Relaxed structures: Fm-3m RbCl(100) on P31c Si3N4(10-10)

6 cells of RbCl(100) on 3 of Si3N4(10-10), with [011] along [1-213]; the film is strained by +3.5% and −2.2% in the plane and +0.1% along its normal. The learned potential PET-MAD placed the film on the substrate, for up to three pairs of terminations. DFT then relaxed up to 6 Å on each side of the interface, with the rest of the substrate held and the rest of the film rigid, and the same atoms of each slab alone.

The interface (36 Cl, 144 N, 36 Rb and 108 Si atoms), relaxed in r2SCAN+rVV10:
324
Lattice="5.6136 7.7442 0 -11.2272 7.7442 0 0 0 51.2" pbc="T T F"
Si -0.043 0.753 6.682
Si -5.657 8.497 6.682
Si -0.043 8.497 6.682
N -9.63 8.797 6.824
N -4.016 8.797 6.824
N 1.598 8.797 6.824
N -3.425 3.832 6.959
N 2.188 3.832 6.959
N -3.425 11.576 6.959
N -1.338 1.631 7.154
N -5.534 6.882 7.174
N 0.08 6.882 7.174
N -6.952 9.376 7.154
N -1.338 9.376 7.154
N -5.534 14.626 7.174
Si -2.974 2.337 7.306
Si -8.588 10.081 7.306
Si -2.974 10.081 7.306
N -8.276 6.314 7.531
N -2.663 6.314 7.531
N 2.951 6.314 7.531
Si -9.547 7.311 7.785
Si -3.933 7.311 7.785
Si 1.681 7.311 7.785
Si -2.955 4.718 8.274
Si 2.659 4.718 8.274
Si -6.773 6.425 8.293
Si -1.159 6.425 8.293
Si 4.455 6.425 8.293
Si -2.955 12.462 8.274
Si -1.208 1.581 8.972
N -6.881 4.861 8.97
N -1.267 4.861 8.97
Si -6.821 9.325 8.972
Si -1.208 9.325 8.972
N -6.881 12.605 8.97
N -2.721 2.305 9.123
N -8.334 10.049 9.123
N -2.721 10.049 9.123
N 0.167 2.429 9.461
N -9.642 7.73 9.454
N -6.766 7.704 9.468
N -4.028 7.73 9.454
N -1.152 7.704 9.468
N 1.585 7.73 9.454
N 4.462 7.704 9.468
N -5.447 10.174 9.461
N 0.167 10.174 9.461
N -4.146 4.974 9.588
N 1.467 4.974 9.588
N -4.146 12.718 9.588
Si -5.645 4.106 9.899
Si -0.031 4.106 9.899
Si -5.645 11.85 9.899
Si -9.627 9.355 9.985
Si -4.014 9.355 9.985
Si 1.6 9.356 9.985
Si -3.997 6.413 10.538
Si 1.617 6.413 10.538
Si -3.997 14.157 10.538
Si -6.785 7.4 11.14
Si -1.172 7.4 11.14
Si 4.442 7.4 11.14
N -8.209 6.502 11.536
N -2.595 6.502 11.536
N 3.018 6.502 11.536
N -0.316 3.872 11.631
N -5.39 6.506 11.559
N 0.223 6.506 11.559
N -5.929 11.616 11.631
N -0.316 11.616 11.631
N -5.39 14.25 11.559
N -9.697 9.431 11.707
N -4.083 9.431 11.707
N 1.53 9.431 11.707
N -1.277 1.158 12.012
N -6.89 8.902 12.012
N -1.277 8.902 12.012
Si -0.001 2.301 12.282
Si -5.615 10.045 12.282
Si -0.001 10.045 12.282
Si -5.615 5.221 12.666
Si -0.001 5.221 12.666
Si -5.615 12.966 12.666
Si -8.422 9.093 12.832
Si -2.808 9.093 12.832
Si 2.806 9.093 12.832
Si -8.422 6.173 13.216
Si -2.808 6.173 13.216
Si 2.806 6.173 13.216
N -4.083 5.03 13.486
N 1.53 5.03 13.486
N -4.083 12.774 13.486
N -6.89 5.559 13.791
N -1.277 5.559 13.791
N -6.89 13.303 13.791
N -8.736 7.744 13.867
N -3.123 7.744 13.867
N 2.491 7.744 13.867
N -2.589 2.628 13.989
N 0.218 2.664 13.969
N -8.203 10.372 13.989
N -5.396 10.409 13.969
N -2.589 10.372 13.989
N 0.218 10.409 13.969
Si -3.973 3.558 14.403
Si 1.64 3.558 14.403
Si -3.973 11.303 14.403
Si -1.166 2.557 14.981
Si -6.78 10.301 14.981
Si -1.166 10.301 14.981
Si -6.78 5.501 15.524
Si -1.166 5.501 15.524
Si -6.78 13.245 15.524
Si -8.422 7.966 15.553
Si -2.808 7.966 15.553
Si 2.806 7.966 15.553
N -1.277 1.028 15.797
N -6.89 8.772 15.797
N -1.277 8.772 15.797
N -3.97 3.872 16.102
N -1.163 3.872 16.102
N 1.644 3.872 16.102
N -8.203 6.324 16.081
N -5.396 6.324 16.123
N -2.589 6.324 16.081
N 0.218 6.324 16.123
N 3.025 6.324 16.081
N -6.777 11.616 16.102
N -3.97 11.616 16.102
N -1.163 11.616 16.102
N -5.396 14.068 16.123
N -9.697 8.772 16.407
N -4.083 8.772 16.407
N 1.53 8.772 16.407
Si -0.001 0.222 16.652
Si -3.973 5.501 16.68
Si 1.64 5.501 16.68
Si -5.615 7.966 16.652
Si -0.001 7.966 16.652
Si -3.973 13.245 16.68
Si 1.64 2.557 17.224
Si -3.973 10.301 17.224
Si 1.64 10.301 17.224
Si -1.166 3.558 17.802
Si -6.78 11.303 17.802
Si -1.166 11.303 17.802
N 0.218 2.628 18.215
N -2.589 2.664 18.236
N -8.203 10.409 18.236
N -5.396 10.372 18.215
N -2.589 10.409 18.236
N 0.218 10.372 18.215
N -5.929 7.744 18.338
N -0.316 7.744 18.338
N 5.298 7.744 18.338
N -4.083 5.559 18.413
N 1.53 5.559 18.413
N -4.083 13.303 18.413
N -6.89 5.03 18.718
N -1.277 5.03 18.718
N -6.89 12.774 18.718
Si -5.615 6.173 18.989
Si -0.001 6.173 18.989
Si -5.615 13.917 18.989
Si -0.001 1.349 19.373
Si -5.615 9.093 19.373
Si -0.001 9.093 19.373
Si -2.808 5.221 19.538
Si 2.806 5.221 19.538
Si -2.808 12.966 19.538
Si -2.808 2.301 19.922
Si -8.422 10.045 19.922
Si -2.808 10.045 19.922
N -9.697 8.902 20.193
N -4.083 8.902 20.193
N 1.53 8.902 20.193
N -1.27 1.709 20.479
N -1.262 9.445 20.505
N -6.87 9.467 20.518
N -3.135 3.879 20.59
N 2.531 3.882 20.611
N -3.096 11.626 20.609
N -8.203 6.508 20.672
N -5.397 6.515 20.673
N -2.576 6.492 20.671
N 0.225 6.494 20.668
N 3.042 6.514 20.651
N -5.396 14.268 20.676
Si -9.589 7.427 21.09
Si -3.965 7.407 21.078
Si 1.642 7.401 21.076
Si -6.796 6.431 21.675
Si -1.165 6.379 21.68
Si 4.431 6.463 21.678
Si -1.155 1.68 22.201
Si -1.179 9.33 22.232
Si -2.842 4.099 22.297
Si 2.821 4.118 22.319
Si -6.806 9.382 22.251
Si -2.807 11.852 22.322
N -1.301 4.897 22.573
N -6.928 4.984 22.637
N -6.935 12.765 22.65
N -2.606 2.442 22.746
N 0.193 2.509 22.84
N -6.834 7.746 22.761
N -3.935 7.72 22.753
N -1.205 7.687 22.763
N 1.677 7.667 22.752
N -9.59 7.783 22.766
N 4.444 7.806 22.757
N -8.215 10.21 22.835
N -2.6 10.185 22.773
N -5.488 10.049 23.12
N 0.143 10.019 23.064
N 1.549 4.844 23.249
N -4.029 4.889 23.277
Si -3.953 9.328 23.312
Si 1.675 9.287 23.279
Si -9.643 9.404 23.331
N -4.04 12.649 23.251
Si -0.053 4.13 23.564
Si -5.72 4.729 23.907
Si -3.935 6.48 23.945
Si -5.715 12.485 23.912
Si -3.956 14.238 23.915
Si 1.569 6.417 23.971
Si -6.757 7.348 24.432
Si -1.096 7.303 24.449
Si 4.461 7.38 24.422
N -5.469 6.33 24.686
N -5.473 14.099 24.689
Si -0.116 10.002 24.847
N 0.217 6.466 24.919
Si -5.736 10.037 24.918
N -8.325 6.85 25.05
N 2.915 6.814 25.022
N 1.545 9.37 25.047
N -2.705 6.853 25.104
N -9.769 9.342 25.143
N -4.101 9.346 25.097
N -0.454 3.783 25.174
N -0.458 11.544 25.247
N -1.241 8.832 25.319
N -6.104 11.586 25.263
N -6.854 8.81 25.421
N -1.268 0.991 25.536
Si -0.122 2.263 25.672
Si -8.49 8.409 25.781
Si 2.665 8.357 25.788
Si -2.826 8.468 25.762
Rb 2.685 4.177 26.445
Rb -3.486 4.227 26.498
Rb -2.715 12.047 26.884
Rb -0.532 5.822 27.504
Cl -8.794 8.183 27.848
Cl 2.206 8.194 27.834
Rb -5.99 14.34 27.769
Cl -0.062 2.501 27.854
Cl -2.776 8.5 27.877
Rb -5.759 8.254 28.448
Cl -5.825 11.367 28.485
Cl -5.672 5.191 28.567
Cl -1.016 5.447 30.928
Cl -5.792 14.499 31.196
Rb -0.663 2.2 31.327
Rb -4.457 4.672 31.369
Rb 2.235 5.963 31.428
Rb -8.111 7.214 31.428
Rb -1.558 8.672 31.364
Cl -4.823 7.973 31.491
Cl 1.725 9.165 31.458
Cl -8.653 10.458 31.452
Rb -5.355 11.218 31.51
Cl -2.159 11.785 31.543
Cl -0.644 2.139 34.671
Cl -4.387 4.72 34.671
Rb -1.112 5.365 34.671
Cl 2.163 6.011 34.671
Cl -8.129 7.301 34.671
Rb -4.855 7.947 34.671
Cl -1.58 8.592 34.671
Rb 1.695 9.238 34.671
Rb -8.597 10.528 34.671
Cl -5.322 11.174 34.671
Rb -2.048 11.819 34.671
Rb -5.79 14.4 34.671
Rb -0.644 2.139 37.951
Rb -4.387 4.72 37.951
Cl -1.112 5.365 37.951
Rb 2.163 6.011 37.951
Rb -8.129 7.301 37.951
Cl -4.855 7.947 37.951
Rb -1.58 8.592 37.951
Cl 1.695 9.238 37.951
Cl -8.597 10.528 37.951
Rb -5.322 11.174 37.951
Cl -2.048 11.819 37.951
Cl -5.79 14.4 37.951
Cl -0.651 2.139 41.24
Cl -4.394 4.72 41.24
Rb -1.101 5.375 41.235
Cl 2.156 6.011 41.24
Cl -8.136 7.302 41.24
Rb -4.843 7.956 41.235
Cl -1.587 8.592 41.24
Rb 1.706 9.247 41.235
Rb -8.585 10.537 41.235
Cl -5.329 11.174 41.24
Rb -2.036 11.828 41.235
Rb -5.779 14.409 41.235
Rb -0.644 2.14 44.497
Rb -4.387 4.721 44.497
Cl -1.113 5.364 44.5
Rb 2.163 6.012 44.497
Rb -8.129 7.302 44.497
Cl -4.856 7.946 44.5
Rb -1.58 8.593 44.497
Cl 1.694 9.237 44.5
Cl -8.598 10.527 44.5
Rb -5.322 11.175 44.497
Cl -2.049 11.818 44.5
Cl -5.791 14.399 44.5

The strained slab of Fm-3m RbCl(100) alone (36 Cl and 36 Rb atoms), relaxed in r2SCAN+rVV10:
72
Lattice="5.6136 7.7442 0 -11.2272 7.7442 0 0 0 30.24" pbc="T T F"
Cl -0.651 2.152 6.944
Cl -4.404 4.729 6.943
Rb -1.14 5.371 6.947
Cl 2.149 6.016 6.94
Cl -8.143 7.307 6.942
Rb -4.86 7.956 6.946
Cl -1.593 8.599 6.947
Rb -8.603 10.53 6.941
Cl -5.336 11.187 6.933
Rb -2.061 11.827 6.946
Rb 1.699 9.247 6.965
Rb -5.808 14.412 6.957
Rb -0.625 2.138 10.199
Rb -4.371 4.717 10.2
Cl -1.106 5.362 10.188
Rb 2.169 6.004 10.196
Rb -8.123 7.293 10.193
Cl -4.85 7.94 10.193
Rb -1.572 8.59 10.204
Cl 1.708 9.234 10.196
Cl -8.584 10.523 10.19
Rb -5.311 11.163 10.191
Cl -2.037 11.816 10.189
Cl -5.787 14.394 10.193
Cl -0.634 2.129 13.479
Cl -4.376 4.71 13.479
Rb -1.102 5.355 13.479
Cl 2.173 6.001 13.479
Cl -8.119 7.291 13.479
Rb -4.844 7.937 13.479
Cl -1.57 8.582 13.479
Rb 1.705 9.227 13.479
Rb -8.586 10.518 13.479
Cl -5.312 11.163 13.479
Rb -2.037 11.809 13.479
Rb -5.78 14.39 13.479
Rb -0.634 2.129 16.759
Rb -4.376 4.71 16.759
Cl -1.102 5.355 16.759
Rb 2.173 6.001 16.759
Rb -8.119 7.291 16.759
Cl -4.844 7.937 16.759
Rb -1.57 8.582 16.759
Cl 1.705 9.227 16.759
Cl -8.586 10.518 16.759
Rb -5.312 11.163 16.759
Cl -2.037 11.809 16.759
Cl -5.78 14.39 16.759
Cl -0.641 2.129 20.048
Cl -4.383 4.71 20.048
Rb -1.09 5.364 20.043
Cl 2.166 6.001 20.048
Cl -8.126 7.291 20.048
Rb -4.833 7.946 20.043
Cl -1.576 8.582 20.048
Rb 1.717 9.236 20.043
Rb -8.575 10.527 20.043
Cl -5.319 11.164 20.048
Rb -2.026 11.818 20.043
Rb -5.768 14.399 20.043
Rb -0.634 2.129 23.304
Rb -4.376 4.711 23.304
Cl -1.103 5.354 23.307
Rb 2.173 6.001 23.304
Rb -8.118 7.292 23.304
Cl -4.845 7.936 23.307
Rb -1.569 8.583 23.304
Cl 1.704 9.226 23.307
Cl -8.588 10.517 23.307
Rb -5.312 11.164 23.304
Cl -2.038 11.808 23.307
Cl -5.781 14.389 23.307

The interface (36 Cl, 144 N, 36 Rb and 108 Si atoms), relaxed in r2SCAN+rVV10:
324
Lattice="5.6136 7.7442 0 -11.2272 7.7442 0 0 0 53.76" pbc="T T F"
N -4.771 6.242 7.143
N 0.843 6.242 7.143
N -4.771 13.986 7.143
N -9.709 9.035 7.326
N -4.096 9.035 7.326
N 1.518 9.035 7.326
N -2.829 3.973 7.724
N 2.784 3.973 7.724
N -2.829 11.717 7.724
Si -10.549 7.752 7.834
Si -4.936 7.752 7.834
Si 0.678 7.752 7.834
Si -3.775 5.329 8.026
Si 1.839 5.329 8.026
Si -3.774 13.073 8.026
Si 1.753 2.566 8.335
Si -3.86 10.31 8.335
Si 1.753 10.31 8.335
Si -1.454 3.574 8.993
Si -7.068 11.318 8.993
Si -1.454 11.318 8.993
N 0.137 2.799 9.231
N -5.476 10.543 9.231
N 0.137 10.543 9.231
N -5.782 7.744 9.376
N -0.168 7.744 9.376
N 5.445 7.744 9.376
N -2.599 2.407 9.533
N -8.212 10.151 9.533
N -2.599 10.151 9.533
N -4.07 5.553 9.699
N 1.544 5.553 9.699
N -4.07 13.297 9.699
N -6.954 5.07 9.898
N -1.34 5.07 9.898
N -6.954 12.814 9.898
Si -5.631 6.179 10.153
Si -0.017 6.179 10.153
Si -5.631 13.924 10.153
Si -0.034 1.431 10.421
Si -5.647 9.175 10.421
Si -0.034 9.175 10.421
Si -2.817 5.232 10.816
Si 2.796 5.232 10.816
Si -2.817 12.976 10.816
Si -2.828 2.238 11.183
Si -8.442 9.982 11.183
Si -2.828 9.982 11.183
N -9.785 8.925 11.395
N -4.171 8.925 11.395
N 1.443 8.925 11.395
N -1.266 1.651 11.682
N -6.88 9.395 11.682
N -1.266 9.395 11.682
N -3.12 3.848 11.787
N 2.494 3.848 11.787
N -5.433 6.541 11.841
N 0.181 6.541 11.841
N -3.12 11.592 11.787
N -5.433 14.285 11.841
N -8.233 6.516 11.936
N -2.62 6.516 11.936
N 2.994 6.516 11.936
Si -9.64 7.454 12.297
Si -4.027 7.454 12.297
Si 1.587 7.454 12.297
Si -6.78 6.429 12.883
Si -1.166 6.429 12.883
Si 4.447 6.429 12.883
Si -1.166 1.629 13.426
Si -6.78 9.373 13.426
Si -1.166 9.373 13.426
Si -2.808 4.094 13.455
Si 2.806 4.094 13.455
Si -2.808 11.838 13.455
N -6.89 4.9 13.699
N -1.277 4.9 13.699
N -6.89 12.644 13.699
N -2.589 2.452 13.983
N 0.218 2.452 14.025
N -9.584 7.744 14.004
N -6.777 7.744 14.004
N -3.97 7.744 14.004
N -1.163 7.744 14.004
N 1.644 7.744 14.004
N 4.45 7.744 14.004
N -8.203 10.196 13.983
N -5.396 10.196 14.025
N -2.589 10.196 13.983
N 0.218 10.196 14.025
N -4.083 4.9 14.309
N 1.53 4.9 14.309
N -4.083 12.644 14.309
Si -5.615 4.094 14.554
Si -0.001 4.094 14.554
Si -9.587 9.373 14.582
Si -3.973 9.373 14.582
Si 1.64 9.373 14.582
Si -5.615 11.838 14.554
Si -3.973 6.429 15.126
Si 1.64 6.429 15.126
Si -3.973 14.173 15.126
Si -6.78 7.431 15.704
Si -1.166 7.431 15.704
Si 4.447 7.431 15.704
N -8.203 6.536 16.138
N -5.396 6.5 16.117
N -2.589 6.536 16.138
N 0.218 6.5 16.117
N 3.024 6.536 16.138
N -5.396 14.244 16.117
N -0.316 3.872 16.24
N -5.929 11.616 16.24
N -0.316 11.616 16.24
N -9.697 9.431 16.315
N -4.083 9.431 16.315
N 1.53 9.431 16.315
N -1.277 1.158 16.62
N -6.89 8.902 16.62
N -1.277 8.902 16.62
Si -0.001 2.301 16.891
Si -5.615 10.045 16.891
Si -0.001 10.045 16.891
Si -5.615 5.221 17.275
Si -0.001 5.221 17.275
Si -5.615 12.966 17.275
Si -8.422 9.093 17.44
Si -2.808 9.093 17.44
Si 2.806 9.093 17.44
Si -8.422 6.173 17.824
Si -2.808 6.173 17.824
Si 2.806 6.173 17.824
N -4.083 5.03 18.095
N 1.53 5.03 18.095
N -4.083 12.774 18.095
N -6.89 5.559 18.4
N -1.277 5.559 18.4
N -6.89 13.303 18.4
N -8.736 7.744 18.475
N -3.123 7.744 18.475
N 2.491 7.744 18.475
N -2.589 2.628 18.598
N 0.218 2.664 18.577
N -8.203 10.372 18.598
N -5.396 10.409 18.577
N -2.589 10.372 18.598
N 0.218 10.409 18.577
Si -3.973 3.558 19.011
Si 1.64 3.558 19.011
Si -3.973 11.303 19.011
Si -1.166 2.557 19.589
Si -6.78 10.301 19.589
Si -1.166 10.301 19.589
Si -6.78 5.501 20.133
Si -1.166 5.501 20.133
Si -6.78 13.245 20.133
Si -8.422 7.966 20.161
Si -2.808 7.966 20.161
Si 2.806 7.966 20.161
N -1.277 1.028 20.406
N -6.89 8.772 20.406
N -1.277 8.772 20.406
N -3.97 3.872 20.711
N -1.163 3.872 20.711
N 1.644 3.872 20.711
N -8.203 6.324 20.69
N -5.396 6.324 20.732
N -2.589 6.324 20.69
N 0.218 6.324 20.732
N 3.025 6.324 20.69
N -6.777 11.616 20.711
N -3.97 11.616 20.711
N -1.163 11.616 20.711
N -5.396 14.068 20.732
N -9.697 8.772 21.016
N -4.083 8.772 21.016
N 1.53 8.772 21.016
Si -0.001 0.222 21.26
Si -3.973 5.501 21.289
Si 1.64 5.501 21.289
Si -5.615 7.966 21.26
Si -0.001 7.966 21.26
Si -3.973 13.245 21.289
Si 1.613 2.566 21.834
Si -4.005 10.311 21.828
Si 1.608 10.308 21.826
Si -1.241 3.575 22.418
Si -6.861 11.328 22.423
Si -1.239 11.327 22.419
N 0.163 2.64 22.787
N -5.447 10.395 22.782
N 0.166 10.385 22.791
N -2.648 2.659 22.867
N -5.921 7.732 22.93
N -0.312 7.715 22.931
N 5.306 7.719 22.929
N -8.267 10.421 22.884
N -2.648 10.419 22.876
N -4.087 5.522 23.03
N 1.528 5.523 23.039
N -4.082 13.263 23.033
N -6.986 5.061 23.317
N -1.382 5.051 23.322
N -6.993 12.797 23.329
Si -5.647 6.122 23.525
Si -0.034 6.103 23.54
Si -5.649 13.852 23.536
Si -0.02 1.352 23.911
Si -5.646 9.117 23.911
Si -0.027 9.092 23.908
Si -2.861 5.307 24.282
Si 2.753 5.272 24.316
Si -2.851 13.058 24.286
Si -2.839 2.285 24.548
Si -8.456 10.084 24.59
Si -2.834 10.057 24.561
N 1.448 8.933 24.842
N -9.774 8.952 24.837
N -4.161 8.967 24.836
N -1.287 1.656 25.028
N -6.892 9.442 25.028
N -1.283 9.405 25.032
N -5.416 6.299 25.174
N 0.168 6.274 25.201
N -5.405 14.022 25.182
N -2.998 3.86 25.316
N -2.947 11.627 25.345
N 2.585 3.877 25.361
N 2.923 6.646 25.513
N -8.298 6.671 25.484
N -2.698 6.674 25.478
Si 1.342 7.42 25.738
Si -9.891 7.455 25.735
Si -4.283 7.468 25.732
Si -1.101 6.44 26.392
Si 4.565 6.373 26.393
Si -6.686 6.478 26.35
Si -0.966 1.433 26.7
Si -0.957 9.201 26.699
Si -6.598 9.254 26.706
Si -2.168 3.885 26.837
Si -2.077 11.668 26.856
N -0.012 0.081 27.001
N -0.028 7.834 27.023
N -5.654 7.87 26.987
Si -8.045 11.676 27.071
N -6.876 5.211 27.391
N -1.439 5.198 27.429
N -6.89 12.834 27.372
N -1.935 2.405 27.565
N -7.661 10.093 27.572
N -1.904 10.174 27.577
Cl 1.49 4.384 28.297
Rb -5.319 6.494 30.018
Rb 1.266 7.917 30.045
Rb -8.963 9.038 30.105
Cl -4.73 3.299 30.176
Rb -1.581 3.91 30.244
Rb -6.024 12.958 30.155
Cl -1.947 7.185 30.275
Cl -2.95 13.646 30.311
Cl 4.542 8.388 30.39
Cl -5.65 9.734 30.381
Rb -2.419 10.393 30.438
Cl 1.263 7.766 33.388
Cl -9.025 9.175 33.433
Rb -4.771 3.291 33.465
Cl -1.452 3.953 33.5
Rb -8.557 5.91 33.514
Cl -5.287 6.487 33.465
Rb -2.044 7.177 33.49
Rb 4.552 8.44 33.537
Rb -5.712 9.714 33.536
Cl -6.263 12.946 33.489
Rb 1.76 4.601 33.627
Cl -2.427 10.42 33.614
Rb -1.527 3.94 36.781
Cl 1.747 4.585 36.781
Rb -5.27 6.521 36.781
Cl -1.995 7.167 36.781
Rb 1.28 7.812 36.781
Cl 4.554 8.458 36.781
Rb -9.012 9.103 36.781
Cl -5.737 9.748 36.781
Rb -2.463 10.393 36.781
Cl 0.812 11.039 36.781
Rb -6.205 12.975 36.781
Cl -2.931 13.62 36.781
Cl -1.527 3.94 40.061
Rb 1.747 4.585 40.061
Cl -5.27 6.521 40.061
Rb -1.995 7.167 40.061
Cl 1.28 7.812 40.061
Rb 4.554 8.458 40.061
Cl -9.012 9.103 40.061
Rb -5.737 9.748 40.061
Cl -2.463 10.393 40.061
Rb 0.812 11.039 40.061
Cl -6.205 12.975 40.061
Rb -2.931 13.62 40.061
Rb -1.516 3.949 43.345
Rb -5.258 6.53 43.345
Rb 1.291 7.821 43.345
Rb -9 9.112 43.345
Rb -2.451 10.403 43.345
Rb -6.194 12.984 43.345
Cl 1.741 4.586 43.35
Cl -2.002 7.167 43.35
Cl 4.548 8.458 43.35
Cl -5.744 9.748 43.35
Cl 0.805 11.039 43.35
Cl -2.937 13.62 43.35
Cl -1.528 3.939 46.609
Rb 1.748 4.586 46.607
Cl -5.271 6.52 46.609
Rb -1.995 7.168 46.607
Cl 1.279 7.811 46.609
Rb 4.554 8.458 46.607
Cl -9.013 9.102 46.609
Rb -5.737 9.749 46.607
Cl -2.464 10.393 46.609
Rb 0.812 11.04 46.607
Cl -6.206 12.974 46.609
Rb -2.93 13.621 46.607
